Relaxed surfaces of BaSeO4 (Pnma)

Miller indices refer to the conventional cell with roughly a = 9.0 Å, b = 5.7 Å, c = 7.3 Å. A slab's termination, or an adsorbate's site, needn't be the most stable one. Unless it was free, the lattice is the bulk crystal's, which may come from another functional.

A (210) slab (12 Ba, 48 O and 12 Se atoms), relaxed in r2SCAN:
72
Lattice="7.3825 0 0 0 14.542 0 0 0 26.0441" pbc="T T F"
O 4.92 3.556 7.745
O 6.154 10.827 7.745
O 6.238 5.916 8.334
O 4.836 13.187 8.334
Se 5.149 4.764 8.813
Se 5.925 12.035 8.813
O 0.995 2.708 8.919
O 2.696 9.979 8.919
O 3.2 1.065 8.994
O 0.492 8.336 8.994
Ba 5.889 1.245 9.126
Ba 5.185 8.516 9.126
O 3.778 5.597 9.222
O 7.296 12.868 9.222
Se 2.06 1.868 9.856
Ba 1.125 5.418 9.907
Se 1.631 9.139 9.856
Ba 2.566 12.689 9.907
O 5.806 4.026 10.161
O 5.268 11.297 10.161
O 1.191 0.704 10.66
O 2.501 7.975 10.66
O 2.719 2.923 10.945
O 0.972 10.194 10.945
O 6.581 6.786 11.273
O 4.493 14.057 11.273
O 5.947 1.619 11.924
O 5.126 8.89 11.924
Se 5.015 0.398 12.544
O 2.287 5.673 12.527
Se 6.059 7.669 12.544
O 1.404 12.944 12.527
Ba 4.724 4.021 12.628
O 0.131 4.082 12.591
Ba 6.35 11.292 12.628
O 3.56 11.353 12.591
Ba 1.033 1.119 13.416
Ba 2.658 8.39 13.416
O 3.823 1.058 13.453
Se 1.324 4.743 13.5
O 5.095 6.738 13.518
O 7.251 8.329 13.453
Se 2.368 12.014 13.5
O 5.979 14.009 13.518
O 2.256 3.522 14.12
O 1.435 10.792 14.12
O 0.802 5.625 14.771
O 2.89 12.896 14.771
O 6.411 2.217 15.1
O 4.663 9.488 15.1
O 4.882 4.436 15.384
O 6.192 11.707 15.384
O 2.115 1.114 15.883
O 1.576 8.385 15.883
Ba 6.257 6.993 16.137
Ba 4.816 14.264 16.137
Se 5.751 3.273 16.188
Se 5.322 10.544 16.188
O 3.604 6.814 16.822
O 0.087 14.085 16.822
Ba 2.197 3.896 16.918
Ba 1.494 11.167 16.918
O 6.891 4.075 17.05
O 4.183 11.346 17.05
O 4.687 2.433 17.125
O 6.387 9.704 17.125
Se 1.458 0.377 17.231
Se 2.234 7.648 17.231
O 1.145 6.496 17.71
O 2.547 13.767 17.71
O 1.228 1.585 18.299
O 2.463 8.856 18.299

A (001) slab (8 Ba, 32 O and 8 Se atoms), relaxed in r2SCAN:
48
Lattice="5.6941 0 0 0 9.0431 0 0 0 29.9925" pbc="T T F"
O 4.271 6.462 7.959
O 4.271 3.686 8.222
Se 4.271 5.141 8.938
O 2.889 0.699 9.007
O 5.653 0.699 9.007
Ba 1.424 7.429 9.001
Se 4.271 0.617 9.901
O 2.927 5.269 9.927
O 5.615 5.269 9.927
Ba 1.424 2.879 10.169
O 4.271 8.215 10.692
O 4.271 1.891 10.952
O 1.424 7.224 11.649
O 1.424 0.902 12.02
Ba 4.271 6.178 12.45
O 0.096 3.806 12.663
O 2.751 3.806 12.663
Se 1.424 8.47 12.729
Se 1.424 3.953 13.64
O 0.085 8.315 13.679
O 2.762 8.315 13.679
Ba 4.271 1.659 13.775
O 1.424 5.428 14.343
O 1.424 2.713 14.716
O 4.271 6.33 15.276
O 4.271 3.615 15.649
Ba 1.424 7.384 16.218
O 2.932 0.728 16.313
O 5.609 0.728 16.313
Se 4.271 5.09 16.352
Se 4.271 0.573 17.263
O 2.943 5.237 17.33
O 5.598 5.237 17.33
Ba 1.424 2.865 17.543
O 4.271 8.141 17.973
O 4.271 1.819 18.344
O 1.424 7.152 19.041
O 1.424 0.828 19.3
Ba 4.271 6.164 19.824
O 0.08 3.774 20.065
O 2.767 3.774 20.065
Se 1.424 8.426 20.091
Ba 4.271 1.614 20.992
O 0.041 8.344 20.986
O 2.806 8.344 20.986
Se 1.424 3.902 21.055
O 1.424 5.357 21.77
O 1.424 2.581 22.033

A (110) slab (12 Ba, 48 O and 12 Se atoms), relaxed in r2SCAN with the first 36 atoms held:
72
Lattice="7.3825 0 0 0 10.6865 0 0 0 31.7339" pbc="T T F"
O 0.286 0.004 12.483
Ba 4.86 0.159 12.581
O 5.052 2.976 12.567
O 6.022 8.223 12.718
O 4.349 6.142 12.984
Se 1.364 1.054 13.145
Se 5.055 7.391 13.771
O 0.658 2.303 13.931
O 2.331 0.222 14.197
O 1.361 5.469 14.349
Ba 1.169 8.286 14.334
O 3.978 8.441 14.432
O 3.405 3.83 14.893
Ba 6.214 3.985 14.99
O 6.022 6.802 14.976
O 5.052 1.363 15.128
O 6.725 9.968 15.393
Se 2.328 4.88 15.554
Se 6.019 0.531 16.18
O 3.033 6.129 16.34
O 1.361 4.048 16.606
Ba 2.523 1.426 16.743
O 7.096 1.581 16.841
O 2.331 9.295 16.758
O 0.286 7.656 17.302
Ba 4.86 7.811 17.4
O 5.052 10.628 17.385
O 6.022 5.189 17.537
O 4.349 3.108 17.803
Se 1.364 8.706 17.963
Se 5.055 4.357 18.589
O 0.658 9.955 18.75
O 2.331 7.874 19.015
O 1.361 2.435 19.167
Ba 1.169 5.252 19.153
O 3.978 5.407 19.25
O 6.231 0.233 7.968
O 4.783 8.617 8.313
Se 5.094 10.135 8.846
O 3.722 0.319 9.095
Ba 1.006 0.27 9.648
O 1.064 8.237 9.582
O 3.192 6.624 10.202
Ba 5.891 7.052 10.233
O 4.968 4.358 10.307
O 5.851 9.871 10.339
O 6.697 2.227 10.58
Se 2.128 7.75 10.746
Se 5.985 3.514 11.288
O 2.856 9.069 11.409
O 7.122 4.573 11.85
O 2.32 1.628 11.917
O 1.234 6.981 11.908
Ba 2.547 4.449 12.007
Ba 6.238 0.962 19.727
O 6.012 3.782 19.817
O 4.926 9.116 19.825
O 3.431 0.837 19.884
O 6.547 7.028 20.325
Se 2.293 1.896 20.445
Se 5.819 8.347 20.988
O 3.006 3.183 21.154
O 1.277 1.052 21.427
O 2.16 6.226 21.394
Ba 2.2 9.045 21.501
O 6.883 9.473 21.532
Ba 4.698 5.14 22.086
O 4.756 7.86 22.152
O 0.031 5.092 22.639
Se 1.403 5.962 22.888
O 1.092 7.48 23.421
O 2.539 5.178 23.766

A (211) slab (16 Ba, 64 O and 16 Se atoms), relaxed in r2SCAN with the first 40 atoms held:
96
Lattice="9.3233 0 0 -2.3681 12.7708 0 0 0 29.3088" pbc="T T F"
Ba 0.056 6.268 12.33
O 0.088 1.253 12.441
Se 1.949 9.397 12.435
O -1.9 11.078 12.617
Se 8.558 2.596 12.852
O -1.39 8.464 12.944
Ba 4.606 12.07 12.916
O 4.713 4.274 13.036
O 6.978 2.166 13.08
Ba 4.718 7.141 13.2
O 1.39 10.747 13.172
Se 3.133 3.843 13.264
O 1.9 8.133 13.5
O 2.28 5.187 13.675
Se 7.374 9.813 13.681
Ba 2.312 0.171 13.786
O 5.794 9.586 14.112
O -0.206 3.337 14.199
O 6.942 5.799 14.285
O 3.084 2.782 14.532
O 5.129 0.473 14.777
O -1.096 10.227 15.023
O 6.052 12.69 15.11
O 0.052 6.441 15.197
Ba 5.902 3.085 15.523
Se 7.795 6.214 15.628
O 3.566 10.84 15.634
O 3.945 7.894 15.809
Se 2.713 12.183 16.045
O 4.455 5.28 16.137
Ba 1.128 8.886 16.109
O 1.236 1.09 16.229
O 1.132 11.753 16.273
Ba 1.24 3.957 16.393
O 7.236 7.563 16.364
Se 8.979 0.66 16.457
O 7.746 4.949 16.692
O 8.126 2.003 16.867
Se 3.897 6.629 16.874
Ba 5.79 9.758 16.978
O 4.652 11.916 7.955
O 2.723 6.995 8.556
O 6.434 5.824 8.801
O -2.116 12.564 8.765
Se 5.589 12.551 9.126
O 3.795 1.473 9.326
O 3.571 4.493 9.331
Ba 3.57 9.484 9.254
O 1.734 11.5 9.523
O 7.583 1.323 9.593
Se 2.67 5.825 9.701
Ba 1.17 2.416 9.836
Se 6.771 6.922 9.946
O -1.013 7.513 9.935
O 5.833 8.305 9.908
O 1.144 5.229 9.956
Ba -1.17 10.289 10.167
Se 3.853 0.153 10.305
O 5.445 11.471 10.405
Ba 5.714 3.412 10.476
O 2.349 0.018 11.008
O 3.178 6.515 11.119
O 1.109 9.01 11.078
O 6.547 6.142 11.405
O 4.973 0.459 11.472
O 8.604 3.642 11.567
O 2.598 3.039 11.944
O 3.534 9.632 11.998
O 2.311 6.395 17.311
O 5.615 0.217 17.365
O 6.565 12.385 17.742
O 3.24 2.797 17.837
O -0.701 9.885 17.904
O 4.736 7.016 18.23
O 2.668 9.512 18.19
O 5.865 3.238 18.301
Ba 0.132 12.615 18.833
O 0.401 4.555 18.904
Se 4.361 3.103 19.004
Ba 7.016 5.738 19.142
O 0.013 7.721 19.401
O 6.859 8.514 19.374
Se -0.925 9.105 19.362
O 4.702 10.798 19.353
Ba 7.044 0.84 19.473
Se 3.176 10.202 19.608
O 0.63 1.933 19.715
O 4.111 4.527 19.785
O 4.419 1.782 19.983
O 2.275 11.534 19.978
Ba 2.276 6.543 20.055
Se 0.257 3.476 20.183
O 7.961 3.463 20.544
O -0.588 10.203 20.508
O 3.123 9.032 20.753
O 1.193 4.111 21.354
